Relaxed structures: P-6m2 TaN(10-11) on Cmmm BiTi8O7(010)

2 cells of TaN(10-11) on 1 of BiTi8O7(010), with [1-210] along [001]; the film is strained by +2.8% and +1.6% in the plane and −0.9% along its normal. The learned potential PET-MAD placed the film on the substrate, for up to three pairs of terminations. DFT then relaxed up to 6 Å on each side of the interface, with the rest of the substrate held and the rest of the film rigid, and the same atoms of each slab alone.

The interface (2 Bi, 14 N, 14 O, 14 Ta and 16 Ti atoms), relaxed in r2SCAN+rVV10:
60
Lattice="3.0122 0 0 0 7.7975 0 0 0 43.2" pbc="T T F"
O 1.508 2.413 7.509
O 1.51 5.392 7.509
Ti 0.003 1.487 8.322
Ti 0.004 6.32 8.322
O 1.508 0.005 8.417
Ti 1.509 3.904 8.722
Ti 1.507 0.005 10.405
O 1.509 3.905 10.755
Ti 0.004 2.479 10.867
Ti 0.005 5.33 10.867
O 1.51 1.419 11.769
O 1.511 6.388 11.77
O 0 0 13.775
Ti 1.506 1.369 13.775
Bi 0 3.899 13.775
Ti 1.506 6.428 13.775
O 1.506 1.374 15.784
O 1.506 6.423 15.784
Ti 0 2.465 16.642
Ti 0 5.332 16.642
O 1.506 3.899 16.742
Ti 1.506 0 17.203
Ti 1.506 3.921 18.765
O 1.506 0.008 19.141
Ti 0 1.479 19.267
Ti 0 6.332 19.309
O 1.506 2.515 20.139
O 1.506 5.316 20.189
Bi 3.011 0.043 21.856
O 3.011 3.959 22.09
Ti 1.505 2.513 22.286
Ti 1.505 5.28 22.439
Ta 3.01 3.536 24.251
Ta 1.504 7.475 24.256
N 3.01 5.731 24.407
N 1.504 1.887 24.516
Ta 3.01 1.357 26.081
Ta 1.504 5.236 26.066
N 3.01 3.574 26.448
N 1.504 7.467 26.411
Ta 1.504 3.047 27.978
Ta 3.01 6.939 27.965
N 3.01 1.375 28.291
N 1.504 5.282 28.281
Ta 1.504 0.848 29.851
Ta 3.01 4.747 29.851
N 1.505 3.084 30.171
N 3.011 6.983 30.171
Ta 3.01 2.555 31.733
Ta 1.504 6.454 31.733
N 1.505 0.904 32.024
N 3.011 4.803 32.024
Ta 3.01 0.373 33.621
Ta 1.504 4.271 33.621
N 3.011 2.6 33.927
N 1.505 6.499 33.927
Ta 1.506 1.992 35.474
Ta 0 5.891 35.474
N 0 0.527 35.73
N 1.506 4.426 35.73

The strained slab of P-6m2 TaN(10-11) alone (14 N and 14 Ta atoms), relaxed in r2SCAN+rVV10:
28
Lattice="3.0122 0 0 0 7.7975 0 0 0 25.6" pbc="T T F"
Ta 3.008 3.636 7.034
Ta 1.502 7.535 7.034
N 1.502 1.882 7.365
N 3.008 5.781 7.365
Ta 3.008 1.412 8.869
Ta 1.502 5.311 8.869
N 3.008 3.628 9.174
N 1.502 7.527 9.174
Ta 1.502 3.114 10.762
Ta 3.008 7.012 10.762
N 3.008 1.443 11.077
N 1.502 5.342 11.077
Ta 1.501 0.914 12.641
Ta 3.007 4.813 12.641
N 1.503 3.15 12.96
N 3.009 7.049 12.96
Ta 3.007 2.621 14.523
Ta 1.501 6.52 14.523
N 1.503 0.97 14.814
N 3.009 4.869 14.814
Ta 3.008 0.439 16.411
Ta 1.502 4.337 16.411
N 3.009 2.666 16.716
N 1.503 6.565 16.716
Ta 1.504 2.058 18.264
Ta 3.01 5.957 18.264
N 3.01 0.593 18.52
N 1.504 4.492 18.52

The interface (2 Bi, 14 N, 14 O, 14 Ta and 16 Ti atoms), relaxed in r2SCAN+rVV10:
60
Lattice="3.0122 0 0 0 7.7975 0 0 0 43.2" pbc="T T F"
Bi 0.003 7.787 7.409
O 3.009 3.889 7.579
Ti 1.505 2.537 7.85
Ti 1.502 5.237 7.854
O 1.507 2.519 9.743
O 1.505 5.274 9.746
Ti 3.011 1.415 10.597
Ti 3.012 6.378 10.599
O 1.504 7.796 10.676
Ti 1.506 3.896 11.161
Ti 1.506 0 12.676
O 1.506 3.899 13.137
Ti 0 2.465 13.237
Ti 0 5.332 13.237
O 1.506 1.374 14.095
O 1.506 6.423 14.095
O 0 0 16.104
Ti 1.506 1.369 16.104
Bi 0 3.899 16.104
Ti 1.506 6.428 16.104
O 1.506 1.38 18.102
O 1.506 6.385 18.104
Ti 0 2.465 18.996
Ti 0 5.3 19.001
O 1.506 3.878 19.146
Ti 1.506 7.784 19.473
Ti 1.506 3.876 21.149
O 1.506 0.004 21.484
Ti 3.012 1.403 21.557
Ti 3.012 6.369 21.553
O 1.506 5.344 22.443
O 1.506 2.466 22.667
Ta 3.012 2.232 24.326
Ta 1.506 6.156 24.315
N 1.506 0.575 24.73
N 0 4.408 24.699
Ta 3.012 0.058 26.191
Ta 1.506 3.95 26.176
N 3.012 2.281 26.51
N 1.506 6.174 26.505
Ta 1.506 1.762 28.084
Ta 3.012 5.657 28.08
N 3.012 0.091 28.401
N 1.506 3.991 28.396
Ta 3.011 3.464 29.96
Ta 1.505 7.363 29.96
N 1.507 1.801 30.28
N 0.001 5.7 30.28
Ta 3.011 1.272 31.843
Ta 1.505 5.171 31.843
N 0 3.52 32.134
N 1.507 7.419 32.134
Ta 1.506 2.989 33.731
Ta 3.012 6.887 33.731
N 0.001 1.318 34.036
N 1.507 5.216 34.036
Ta 1.508 0.71 35.583
Ta 0.002 4.608 35.583
N 1.508 3.143 35.84
N 0.002 7.042 35.84

The slab of Cmmm BiTi8O7(010) alone (2 Bi, 14 O and 16 Ti atoms), relaxed in r2SCAN+rVV10:
32
Lattice="3.0122 0 0 0 7.7975 0 0 0 28" pbc="T T F"
Bi 0.003 7.787 6.521
O 3.009 3.889 6.691
Ti 1.505 2.537 6.961
Ti 1.502 5.237 6.966
O 1.507 2.519 8.854
O 1.505 5.274 8.857
Ti 3.011 1.415 9.708
Ti 3.012 6.378 9.711
O 1.504 7.796 9.788
Ti 1.506 3.896 10.273
Ti 1.506 0 11.787
O 1.506 3.899 12.248
Ti 0 2.465 12.348
Ti 0 5.332 12.348
O 1.506 1.374 13.206
O 1.506 6.423 13.206
O 0 0 15.216
Ti 1.506 1.369 15.216
Bi 0 3.899 15.216
Ti 1.506 6.428 15.216
O 1.511 1.367 17.224
O 1.512 6.433 17.224
Ti 0.005 2.465 18.073
Ti 0.005 5.335 18.074
O 1.512 3.9 18.202
Ti 1.512 0.001 18.662
Ti 1.513 3.901 20.202
O 1.513 0.002 20.708
Ti 0.007 1.481 20.693
Ti 0.007 6.32 20.693
O 1.513 2.465 21.461
O 1.513 5.337 21.462
